Relaxed crystal structures

Fe7SnN2 (P4/mmm), relaxed in r2SCAN:
{"group": "P4/mmm", "cell": {"a": 3.87, "c": 7.703}, "sites": [["Fe", "1a", 0, 0, 0], ["Fe", "1b", 0, 0, 0.5], ["Fe", "1c", 0.5, 0.5, 0], ["Fe", "4i", 0, 0.5, 0.2364], ["Sn", "1d", 0.5, 0.5, 0.5], ["N", "2g", 0, 0, 0.2478]]}
